Relaxed structures: TlSbI4

In TlSbI4, every Sb atom was replaced by P, As or Bi. Each began in the structure of TlSbI4, and the atoms and the lattice relaxed within its symmetry.

TlAsI4 (Cmmm), held on the lattice of TlSbI4, relaxed in PBEsol (VASP):
{"group": "Cmmm", "cell": {"a": 10.9, "b": 11.063, "c": 4.421}, "sites": [["As", "2b", 0, 0.5, 0], ["I", "4g", 0.2366, 0, 0], ["I", "4j", 0, 0.3276, 0.5], ["Tl", "2d", 0, 0, 0.5]]}
